Relaxed structures: amorphous Al0.7Ho0.3O1.5 on GaN

The learned potential PET-MAD made the insulator by melting and quenching. DFT then relaxed each cell, the stacks only partly.

A periodic stack with two interfaces, and hydrogen caps where the channel is cut (Al35Ga120H18Ho15N120O84), relaxed in r2SCAN:
392
Lattice="9.5674 5.5237 0 -9.5674 5.5237 0 0 0 47.5596" pbc="T T T"
Ga -4.713 2.73 0.047
Ga -1.626 8.289 0.013
Ga 1.514 8.263 0.026
Ga 1.559 2.737 0.05
Ga 4.695 2.787 0.144
Ga -6.403 5.503 0.063
Ga -0.023 5.514 0.292
N -1.635 4.586 0.604
N 1.608 4.617 0.566
N 4.72 4.63 0.637
N 6.43 7.294 0.599
N 3.182 7.412 0.62
N -1.61 10.115 0.626
N 1.513 10.146 0.594
N 3.133 1.822 0.709
N -0.035 1.871 0.663
N -4.783 4.597 0.654
N -0.062 7.346 0.697
N -3.238 7.371 0.656
Ga -0.011 1.84 2.59
Ga -4.784 4.602 2.595
Ga -1.618 4.588 2.605
Ga 1.622 4.601 2.589
Ga 4.779 4.62 2.575
Ga 7.97 4.61 2.566
Ga 6.393 7.346 2.562
Ga -6.385 7.359 2.633
Ga -3.193 7.366 2.595
Ga -0.009 7.38 2.647
Ga 3.192 7.368 2.564
Ga 1.574 10.135 2.564
N 0 0 3.237
N -4.784 2.762 3.237
N -1.595 2.762 3.237
N 1.595 2.762 3.237
N 4.784 2.762 3.237
N -6.378 5.524 3.237
N -3.189 5.524 3.237
N 0 5.524 3.237
N 3.189 5.524 3.237
N 6.378 5.524 3.237
N -1.595 8.286 3.237
N 1.595 8.286 3.237
Ga 0 0 5.194
Ga -4.784 2.762 5.194
Ga -1.595 2.762 5.194
Ga 1.595 2.762 5.194
Ga 4.784 2.762 5.194
Ga -6.378 5.524 5.194
Ga -3.189 5.524 5.194
Ga 0 5.524 5.194
Ga 3.189 5.524 5.194
Ga 6.378 5.524 5.194
Ga -1.595 8.286 5.194
Ga 1.595 8.286 5.194
N -3.189 1.841 5.835
N 0 1.841 5.835
N 3.189 1.841 5.835
N -7.973 4.603 5.835
N -4.784 4.603 5.835
N -1.595 4.603 5.835
N 1.595 4.603 5.835
N 4.784 4.603 5.835
N 7.973 4.603 5.835
N -3.189 7.365 5.835
N 0 7.365 5.835
N 3.189 7.365 5.835
Ga -3.189 1.841 7.792
Ga 0 1.841 7.792
Ga 3.189 1.841 7.792
Ga -7.973 4.603 7.792
Ga -4.784 4.603 7.792
Ga -1.595 4.603 7.792
Ga 1.595 4.603 7.792
Ga 4.784 4.603 7.792
Ga 7.973 4.603 7.792
Ga -3.189 7.365 7.792
Ga 0 7.365 7.792
Ga 3.189 7.365 7.792
N 0 0 8.432
N -4.784 2.762 8.432
N -1.595 2.762 8.432
N 1.595 2.762 8.432
N 4.784 2.762 8.432
N -6.378 5.524 8.432
N -3.189 5.524 8.432
N 0 5.524 8.432
N 3.189 5.524 8.432
N 6.378 5.524 8.432
N -1.595 8.286 8.432
N 1.595 8.286 8.432
Ga 0 0 10.389
Ga -4.784 2.762 10.389
Ga -1.595 2.762 10.389
Ga 1.595 2.762 10.389
Ga 4.784 2.762 10.389
Ga -6.378 5.524 10.389
Ga -3.189 5.524 10.389
Ga 0 5.524 10.389
Ga 3.189 5.524 10.389
Ga 6.378 5.524 10.389
Ga -1.595 8.286 10.389
Ga 1.595 8.286 10.389
N -3.189 1.841 11.029
N 0 1.841 11.029
N 3.189 1.841 11.029
N -7.973 4.603 11.029
N -4.784 4.603 11.029
N -1.595 4.603 11.029
N 1.595 4.603 11.029
N 4.784 4.603 11.029
N 7.973 4.603 11.029
N -3.189 7.365 11.029
N 0 7.365 11.029
N 3.189 7.365 11.029
H -3.189 1.841 12.049
H 0 1.841 12.049
H 3.189 1.841 12.049
H -7.973 4.603 12.049
H -1.595 4.603 12.049
H 4.784 4.603 12.049
H -3.189 7.365 12.049
H 0 7.365 12.049
H 3.189 7.365 12.049
H -3.189 1.841 16.009
H 0 1.841 16.009
H 3.189 1.841 16.009
H -7.973 4.603 16.009
H -1.595 4.603 16.009
H 4.784 4.603 16.009
H -3.189 7.365 16.009
H 0 7.365 16.009
H 3.189 7.365 16.009
N -3.189 1.841 17.029
N 0 1.841 17.029
N 3.189 1.841 17.029
N -7.973 4.603 17.029
N -4.784 4.603 17.029
N -1.595 4.603 17.029
N 1.595 4.603 17.029
N 4.784 4.603 17.029
N 7.973 4.603 17.029
N -3.189 7.365 17.029
N 0 7.365 17.029
N 3.189 7.365 17.029
Ga 0 0 17.669
Ga -4.784 2.762 17.669
Ga -1.595 2.762 17.669
Ga 1.595 2.762 17.669
Ga 4.784 2.762 17.669
Ga -6.378 5.524 17.669
Ga -3.189 5.524 17.669
Ga 0 5.524 17.669
Ga 3.189 5.524 17.669
Ga 6.378 5.524 17.669
Ga -1.595 8.286 17.669
Ga 1.595 8.286 17.669
N 0 0 19.626
N -4.784 2.762 19.626
N -1.595 2.762 19.626
N 1.595 2.762 19.626
N 4.784 2.762 19.626
N -6.378 5.524 19.626
N -3.189 5.524 19.626
N 0 5.524 19.626
N 3.189 5.524 19.626
N 6.378 5.524 19.626
N -1.595 8.286 19.626
N 1.595 8.286 19.626
Ga -3.189 1.841 20.266
Ga 0 1.841 20.266
Ga 3.189 1.841 20.266
Ga -7.973 4.603 20.266
Ga -4.784 4.603 20.266
Ga -1.595 4.603 20.266
Ga 1.595 4.603 20.266
Ga 4.784 4.603 20.266
Ga 7.973 4.603 20.266
Ga -3.189 7.365 20.266
Ga 0 7.365 20.266
Ga 3.189 7.365 20.266
N -3.189 1.841 22.223
N 0 1.841 22.223
N 3.189 1.841 22.223
N -7.973 4.603 22.223
N -4.784 4.603 22.223
N -1.595 4.603 22.223
N 1.595 4.603 22.223
N 4.784 4.603 22.223
N 7.973 4.603 22.223
N -3.189 7.365 22.223
N 0 7.365 22.223
N 3.189 7.365 22.223
Ga 0 0 22.863
Ga -4.784 2.762 22.863
Ga -1.595 2.762 22.863
Ga 1.595 2.762 22.863
Ga 4.784 2.762 22.863
Ga -6.378 5.524 22.863
Ga -3.189 5.524 22.863
Ga 0 5.524 22.863
Ga 3.189 5.524 22.863
Ga 6.378 5.524 22.863
Ga -1.595 8.286 22.863
Ga 1.595 8.286 22.863
N 0 0 24.82
N -4.784 2.762 24.82
N -1.595 2.762 24.82
N 1.595 2.762 24.82
N 4.784 2.762 24.82
N -6.378 5.524 24.82
N -3.189 5.524 24.82
N 0 5.524 24.82
N 3.189 5.524 24.82
N 6.378 5.524 24.82
N -1.595 8.286 24.82
N 1.595 8.286 24.82
Ga -1.595 4.593 25.429
Ga 0.005 7.387 25.427
Ga 0.006 1.848 25.501
Ga 3.184 1.858 25.537
Ga -7.964 4.604 25.47
Ga -4.79 4.603 25.465
Ga 1.602 4.593 25.457
Ga 4.795 4.597 25.509
Ga 6.387 7.35 25.488
Ga -3.193 7.375 25.462
Ga 3.189 7.362 25.451
Ga -1.59 10.126 25.46
N 0.051 7.426 27.343
N -7.911 4.614 27.403
N -4.772 4.598 27.421
N -1.572 4.58 27.361
N 1.597 4.596 27.397
N 3.219 7.343 27.384
N 6.419 7.316 27.448
N -3.181 7.374 27.393
N -1.537 10.11 27.375
N 0.011 1.854 27.498
N 4.816 4.583 27.475
N 3.159 1.898 27.562
Ga -3.159 5.534 27.936
Ga 0.004 5.58 27.868
Ga 3.21 5.505 28.028
Ga 4.798 8.242 28.013
Ga -1.548 8.286 28.03
Ga 1.653 8.283 28.039
Ga 0.031 11.02 28.029
Ga -1.593 2.759 28.081
Ga -6.34 5.548 28.107
Ga 1.528 2.836 28.234
Ga 6.453 5.455 28.164
Ga -4.75 8.277 28.203
O -0.03 5.88 29.672
O -2.976 5.321 29.787
O -9.267 5.387 29.84
O 2.906 5.555 29.831
O -1.64 7.985 29.847
O 6.775 4.984 29.882
O 4.949 8.188 29.855
O 1.965 8.481 29.87
O -1.767 2.872 30.003
O -6.366 5.509 29.986
O -4.504 8.084 30.032
O 1.03 3.376 30.119
Al -3.31 3.657 30.48
Al -7.812 4.613 30.459
Al 1.338 5.129 30.537
Al -1.551 6.253 30.618
Al -3.025 8.871 30.69
Al -0.444 3.15 31.209
Ho 3.29 7.316 31.216
Ho -4.754 6.222 31.497
Ho 8.69 5.371 31.727
O -0.711 4.86 31.798
O -2.664 6.985 31.798
O -3.835 4.226 31.985
O 1.609 6.023 32.032
O 1.309 10.035 32.131
O 6.818 4.182 32.215
O -0.471 1.861 32.361
Al 0.203 5.822 33.129
O 3.531 8.274 33.07
O -4.627 7.435 33.285
Al 2.395 9.557 33.474
O -5.954 5.295 33.642
Al -2.756 7.093 33.589
O -0.64 7.334 33.561
Al 6.824 4.515 33.922
O -0.939 10.385 33.922
Ho -4.087 3.804 34.108
O -2.756 5.505 34.319
Al -5.883 6.903 34.386
O 0.447 4.824 34.496
Al -0.304 8.787 34.577
O 2.129 2.084 34.705
O 5.957 5.75 34.674
O -2.72 8.48 34.721
Ho -0.033 1.694 34.822
O 1.403 9.187 34.846
O -2.303 2.738 34.927
Al 6.707 6.803 35.823
Al 1.263 4.488 36.035
Ho -1.533 4.724 36.072
O -5.479 6.828 36.123
O -0.718 8.695 36.288
O 0.196 3.134 36.411
O -4.156 4.258 36.414
Al -2.403 8.295 36.483
O -1.348 0.87 36.566
O 2.835 3.953 36.605
Al 2.513 2.084 36.7
O 1.233 0.743 36.758
O -2.607 6.599 36.863
O 0.527 5.754 36.999
Al -4.246 5.925 36.99
O 5.477 7.062 37.043
Ho 1.131 9.571 37.142
O 6.014 3.635 37.448
Ho 4.409 5.099 37.668
Al -3.802 3.135 37.785
Al -0.173 1.123 37.856
O -2.168 3.762 38.04
O -6.589 3.998 38.256
O 2.68 1.996 38.558
Al 0.93 6.333 38.599
O -4.469 5.988 38.689
O -0.079 10.622 38.746
O 2.763 6.478 38.79
O 0.647 8.046 38.865
O -0.002 2.45 39.121
Al 3.306 8.117 39.244
O -4.457 2.72 39.361
Al -1.13 3.833 39.443
Ho -3.706 7.988 39.4
O 4.497 4.176 39.608
O 0.039 5.208 39.691
Al 1.637 2.597 39.812
Ho -6.247 5.671 39.782
Al -0.333 9.198 39.805
O -1.876 8.549 40.166
O 3.251 8.927 40.882
O 1.721 1.297 41.022
O -1.834 3.743 41.049
Al 3.836 4.683 41.104
O -4.904 6.972 41.069
O 2.098 3.826 41.151
O 0.616 9.51 41.293
Ho -4.12 2.716 41.508
O 4.48 6.257 41.553
Ho 0.03 5.041 41.964
Al 2.091 8.404 42.098
Al 1.595 2.262 42.492
O 1.134 6.955 42.455
O 4.506 3.957 42.637
Al -4.951 7.738 42.578
Al 0.36 10.477 42.727
O 3.794 7.942 43.264
O 0.463 1.045 43.37
O 3.091 1.836 43.45
O 0.578 3.439 43.429
O -3.399 4.013 43.483
O 1.626 9.476 43.504
O -1.151 5.986 43.592
O -3.648 7.129 43.622
O -1.098 9.847 43.572
Ho 4.56 5.862 43.822
O 6.715 6.78 43.845
Al -2.78 5.56 43.898
Ho -0.134 7.868 44.095
Al 0.072 2.213 44.706
Al -3.02 2.804 44.68
Al 7.666 5.437 44.655
Ho 3.13 8.932 44.949
Al -6.479 7.189 45.165
Al -3.393 7.593 45.296
O -1.441 2.997 45.567
O 3.325 5.883 45.594
O -0.602 0.56 45.735
O 6.274 4.993 45.656
O -3.159 5.826 45.7
O -1.797 8.15 45.75
O 1.571 2.376 45.784
O -4.384 2.849 45.805
O -6.371 5.542 45.772
O -5.017 8.034 45.847
O 1.279 8.112 45.8
Ga 3.204 5.602 47.342
Ga 6.334 5.431 47.44
Ga -0.09 0.059 47.459
Ga -1.587 2.739 47.459
Ga -3.229 5.531 47.517

A periodic stack with two interfaces, and hydrogen caps where the channel is cut (Al35Ga120H18Ho15N120O84), relaxed in r2SCAN:
392
Lattice="9.5674 5.5237 0 -9.5674 5.5237 0 0 0 46.2507" pbc="T T T"
Ga 1.577 2.743 0.03
Ga -6.409 5.491 -0.001
Ga 1.564 8.29 0.047
Ga -4.797 8.265 0.061
Ga -4.772 2.767 0.268
N -3.158 1.873 0.615
N -4.754 4.634 0.58
N -1.592 4.645 0.636
N 1.587 4.604 0.589
N 4.767 4.602 0.619
N -0.042 7.375 0.614
N 1.545 10.14 0.61
N -0.008 1.837 0.656
N 7.963 4.64 0.67
N -6.397 7.339 0.66
N -3.2 7.415 0.702
N 3.196 7.36 0.663
Ga -3.165 1.838 2.601
Ga -0.001 1.836 2.586
Ga 3.186 1.842 2.601
Ga -4.774 4.628 2.596
Ga -1.59 4.611 2.57
Ga 1.588 4.604 2.562
Ga 4.782 4.603 2.578
Ga 7.977 4.606 2.59
Ga -3.186 7.375 2.609
Ga -0.018 7.362 2.568
Ga 3.179 7.355 2.626
Ga 1.578 10.135 2.576
N 0 0 3.237
N -4.784 2.762 3.237
N -1.595 2.762 3.237
N 1.595 2.762 3.237
N 4.784 2.762 3.237
N -6.378 5.524 3.237
N -3.189 5.524 3.237
N 0 5.524 3.237
N 3.189 5.524 3.237
N 6.378 5.524 3.237
N -1.595 8.286 3.237
N 1.595 8.286 3.237
Ga 0 0 5.194
Ga -4.784 2.762 5.194
Ga -1.595 2.762 5.194
Ga 1.595 2.762 5.194
Ga 4.784 2.762 5.194
Ga -6.378 5.524 5.194
Ga -3.189 5.524 5.194
Ga 0 5.524 5.194
Ga 3.189 5.524 5.194
Ga 6.378 5.524 5.194
Ga -1.595 8.286 5.194
Ga 1.595 8.286 5.194
N -3.189 1.841 5.835
N 0 1.841 5.835
N 3.189 1.841 5.835
N -7.973 4.603 5.835
N -4.784 4.603 5.835
N -1.595 4.603 5.835
N 1.595 4.603 5.835
N 4.784 4.603 5.835
N 7.973 4.603 5.835
N -3.189 7.365 5.835
N 0 7.365 5.835
N 3.189 7.365 5.835
Ga -3.189 1.841 7.792
Ga 0 1.841 7.792
Ga 3.189 1.841 7.792
Ga -7.973 4.603 7.792
Ga -4.784 4.603 7.792
Ga -1.595 4.603 7.792
Ga 1.595 4.603 7.792
Ga 4.784 4.603 7.792
Ga 7.973 4.603 7.792
Ga -3.189 7.365 7.792
Ga 0 7.365 7.792
Ga 3.189 7.365 7.792
N 0 0 8.432
N -4.784 2.762 8.432
N -1.595 2.762 8.432
N 1.595 2.762 8.432
N 4.784 2.762 8.432
N -6.378 5.524 8.432
N -3.189 5.524 8.432
N 0 5.524 8.432
N 3.189 5.524 8.432
N 6.378 5.524 8.432
N -1.595 8.286 8.432
N 1.595 8.286 8.432
Ga 0 0 10.389
Ga -4.784 2.762 10.389
Ga -1.595 2.762 10.389
Ga 1.595 2.762 10.389
Ga 4.784 2.762 10.389
Ga -6.378 5.524 10.389
Ga -3.189 5.524 10.389
Ga 0 5.524 10.389
Ga 3.189 5.524 10.389
Ga 6.378 5.524 10.389
Ga -1.595 8.286 10.389
Ga 1.595 8.286 10.389
N -3.189 1.841 11.029
N 0 1.841 11.029
N 3.189 1.841 11.029
N -7.973 4.603 11.029
N -4.784 4.603 11.029
N -1.595 4.603 11.029
N 1.595 4.603 11.029
N 4.784 4.603 11.029
N 7.973 4.603 11.029
N -3.189 7.365 11.029
N 0 7.365 11.029
N 3.189 7.365 11.029
H -3.189 1.841 12.049
H 0 1.841 12.049
H 3.189 1.841 12.049
H -7.973 4.603 12.049
H -1.595 4.603 12.049
H 4.784 4.603 12.049
H -3.189 7.365 12.049
H 0 7.365 12.049
H 3.189 7.365 12.049
H -3.189 1.841 16.009
H 0 1.841 16.009
H 3.189 1.841 16.009
H -7.973 4.603 16.009
H -1.595 4.603 16.009
H 4.784 4.603 16.009
H -3.189 7.365 16.009
H 0 7.365 16.009
H 3.189 7.365 16.009
N -3.189 1.841 17.029
N 0 1.841 17.029
N 3.189 1.841 17.029
N -7.973 4.603 17.029
N -4.784 4.603 17.029
N -1.595 4.603 17.029
N 1.595 4.603 17.029
N 4.784 4.603 17.029
N 7.973 4.603 17.029
N -3.189 7.365 17.029
N 0 7.365 17.029
N 3.189 7.365 17.029
Ga 0 0 17.669
Ga -4.784 2.762 17.669
Ga -1.595 2.762 17.669
Ga 1.595 2.762 17.669
Ga 4.784 2.762 17.669
Ga -6.378 5.524 17.669
Ga -3.189 5.524 17.669
Ga 0 5.524 17.669
Ga 3.189 5.524 17.669
Ga 6.378 5.524 17.669
Ga -1.595 8.286 17.669
Ga 1.595 8.286 17.669
N 0 0 19.626
N -4.784 2.762 19.626
N -1.595 2.762 19.626
N 1.595 2.762 19.626
N 4.784 2.762 19.626
N -6.378 5.524 19.626
N -3.189 5.524 19.626
N 0 5.524 19.626
N 3.189 5.524 19.626
N 6.378 5.524 19.626
N -1.595 8.286 19.626
N 1.595 8.286 19.626
Ga -3.189 1.841 20.266
Ga 0 1.841 20.266
Ga 3.189 1.841 20.266
Ga -7.973 4.603 20.266
Ga -4.784 4.603 20.266
Ga -1.595 4.603 20.266
Ga 1.595 4.603 20.266
Ga 4.784 4.603 20.266
Ga 7.973 4.603 20.266
Ga -3.189 7.365 20.266
Ga 0 7.365 20.266
Ga 3.189 7.365 20.266
N -3.189 1.841 22.223
N 0 1.841 22.223
N 3.189 1.841 22.223
N -7.973 4.603 22.223
N -4.784 4.603 22.223
N -1.595 4.603 22.223
N 1.595 4.603 22.223
N 4.784 4.603 22.223
N 7.973 4.603 22.223
N -3.189 7.365 22.223
N 0 7.365 22.223
N 3.189 7.365 22.223
Ga 0 0 22.863
Ga -4.784 2.762 22.863
Ga -1.595 2.762 22.863
Ga 1.595 2.762 22.863
Ga 4.784 2.762 22.863
Ga -6.378 5.524 22.863
Ga -3.189 5.524 22.863
Ga 0 5.524 22.863
Ga 3.189 5.524 22.863
Ga 6.378 5.524 22.863
Ga -1.595 8.286 22.863
Ga 1.595 8.286 22.863
N 0 0 24.82
N -4.784 2.762 24.82
N -1.595 2.762 24.82
N 1.595 2.762 24.82
N 4.784 2.762 24.82
N -6.378 5.524 24.82
N -3.189 5.524 24.82
N 0 5.524 24.82
N 3.189 5.524 24.82
N 6.378 5.524 24.82
N -1.595 8.286 24.82
N 1.595 8.286 24.82
Ga 0 1.826 25.421
Ga -7.965 4.597 25.498
Ga -4.781 4.601 25.475
Ga -1.597 4.607 25.453
Ga 1.593 4.609 25.456
Ga 4.778 4.611 25.492
Ga 7.967 4.608 25.486
Ga -6.364 7.361 25.49
Ga -3.19 7.369 25.451
Ga 0.014 7.365 25.474
Ga 3.192 7.357 25.505
Ga 6.371 7.362 25.459
N 0.004 1.769 27.337
N -3.189 1.84 27.401
N -4.759 4.588 27.423
N -1.614 4.591 27.401
N 1.567 4.583 27.388
N 4.761 4.632 27.45
N -3.184 7.374 27.379
N 0.06 7.355 27.413
N 7.95 4.603 27.45
N 3.231 7.32 27.491
N -6.337 7.365 27.474
N 1.638 10.099 27.46
Ga -1.559 2.731 27.924
Ga 1.572 2.726 27.927
Ga -3.18 5.556 28.025
Ga -1.561 8.259 28.015
Ga -4.756 2.759 28.072
Ga 4.838 2.803 28.086
Ga -6.336 5.505 28.14
Ga -0.026 5.519 28.058
Ga 3.128 5.461 28.143
Ga 6.358 5.54 28.112
Ga 1.651 8.256 28.149
Ga 0.018 10.982 28.07
O 1.22 2.657 29.744
O -1.476 2.41 29.775
O -1.487 8.036 29.798
O 5.252 3.098 29.886
O -0.119 5.217 29.853
O -5.986 5.428 29.936
O -9.458 5.487 29.93
O -3.207 5.753 29.909
O 6.226 5.941 29.934
O -4.533 2.897 30.008
O 2.771 5.213 29.991
O 1.843 8.162 29.984
Al -0.052 1.628 30.474
Al -2.947 2.192 30.723
Al 1.381 4.214 30.698
Al -4.473 4.655 30.757
Al -2.974 7.517 30.752
Al -1.4 5.06 31.206
Ho 0.23 8.625 31.289
Al 4.264 3.358 31.422
Ho 3.258 6.993 31.39
Al 6.455 5.121 31.502
O -2.794 3.855 31.575
O 2.577 3.227 31.793
Ho -6.983 6.296 31.769
O -4.579 7.306 31.887
O -2.264 9.132 31.912
O 0.061 4.287 31.953
O -1.88 6.622 31.991
O 0.415 1.655 32.15
O 4.883 4.801 32.241
O 7.006 6.674 32.173
O -5.243 4.911 32.319
O 1.44 7.009 32.489
O 1.275 10.108 32.606
O 4.143 7.856 33.139
Al 0.358 3.358 33.39
Al -2.026 7.953 33.359
Al -4.477 6.223 33.483
Ho -0.395 0.515 33.848
Ho -3.334 2.737 33.806
O -6.229 6.411 33.979
O -1.177 2.708 34.082
Ho -6.666 3.893 34.118
Al 0.891 6.542 34.145
O -0.601 7.46 34.199
O -3.52 7.614 34.16
O -1.576 9.685 34.374
O 0.591 4.842 34.54
O 1.113 2.296 34.642
Ho 5.664 4.344 34.619
O -3.924 4.808 34.554
Al 2.764 2.117 35.067
O 6.168 6.419 35.069
O 1.54 7.799 35.331
Al -0.13 8.838 35.319
O 0.866 10.435 35.313
O 3.831 3.414 35.42
Ho -0.436 3.42 36.11
O -6.206 4.414 36.277
O -2.575 3.028 36.488
O 5.934 3.918 36.739
Ho -4.083 4.7 36.672
Al -7.675 5.433 36.676
O 2.666 1.558 36.785
Al 6.351 6.866 36.762
Al 4.496 2.891 37.039
O -0.63 8.688 36.987
O -4.177 6.842 37.244
O 0.269 1.615 37.322
Al -2.09 9.446 37.578
O 7.506 5.79 37.671
O 4.926 7.044 37.695
Ho 1.71 8.067 37.959
Al 1.702 2.584 38.116
O 0.486 4.037 38.086
O -8.027 4.7 38.203
O 3.327 3.547 38.292
O -2.239 5.298 38.539
Al -0.73 1.021 38.645
Al -3.219 6.781 38.748
O -2.619 8.45 39.016
O 2.158 6.166 39.23
Al -0.851 4.384 39.258
O 3.462 8.599 39.32
Al 4.634 7.25 39.379
O 1.749 1.634 39.621
O -1.143 2.553 39.611
Al 3.145 4.745 39.628
Ho -6.593 5.158 39.727
O 8.745 5.238 39.817
O -4.649 6.478 39.773
O 0.462 8.079 39.855
O 4.655 5.539 40.233
O -3.668 2.316 40.456
Al 1.004 6.536 40.548
Ho 6.755 4.418 40.628
O -0.358 5.361 40.715
Al 0.113 9.569 40.751
O 2.359 4.028 41.005
Al -1.775 2.119 41.236
Al 1.776 2.42 41.185
O -7.922 4.646 41.342
Al -4.679 6.423 41.484
O -5.115 4.727 41.709
Al -4.066 3.325 41.814
O 0.168 2.149 42.017
O -1.072 9.396 42.03
O -2.359 3.595 42.106
O 7.206 6.187 42.095
O -3.13 6.802 42.145
O 1.771 6.952 42.099
O -6.294 7.138 42.074
O 5.909 3.86 42.56
Ho -1.453 5.328 42.841
Ho 4.82 5.799 42.851
Ho 2.732 9.261 42.924
O 4.543 7.977 43
Al 7.706 4.828 43.388
Al -3.277 7.857 43.588
Al -0.009 1.911 43.746
Al 1.675 6.493 43.756
Al -6.39 7.123 43.833
O -0.408 0.238 44.321
O 3.127 5.631 44.348
O 0.218 5.699 44.313
O 1.653 2.305 44.425
O -6.443 5.447 44.393
O 6.333 5.643 44.436
O -1.085 3.081 44.465
O -2.776 6.105 44.475
O -4.922 7.9 44.466
O 1.736 8.111 44.504
O -1.979 8.744 44.462
Ga -1.556 2.827 46.199
Ga -0.023 5.534 46.156
Ga 3.198 5.511 46.198
Ga 6.377 5.525 46.222
Ga 9.499 5.546 46.182
Ga -3.128 5.626 46.188
Ga -1.636 8.339 46.227
